Relaxed crystal structures

CuAuTe (F-43m), relaxed in r2SCAN+rVV10:
{"group": "F-43m", "cell": {"a": 6.214}, "sites": [["Te", "4a", 0, 0, 0], ["Cu", "4c", 0.25, 0.25, 0.25], ["Au", "4b", 0.5, 0.5, 0.5]]}

LiAuTe (P63mc), relaxed in r2SCAN+rVV10:
{"group": "P6_3mc", "cell": {"a": 4.506, "c": 7.488}, "sites": [["Li", "2a", 0, 0, 0.16], ["Au", "2b", "1/3", "2/3", 0.0345], ["Te", "2b", "1/3", "2/3", 0.4009]]}

CuAuTe (Cmcm), relaxed in r2SCAN+rVV10:
{"group": "Cmcm", "cell": {"a": 4.151, "b": 8.242, "c": 7.749}, "sites": [["Au", "4a", 0, 0, 0], ["Te", "4c", 0, 0.2157, 0.25], ["Cu", "4c", 0, 0.5284, 0.25]]}
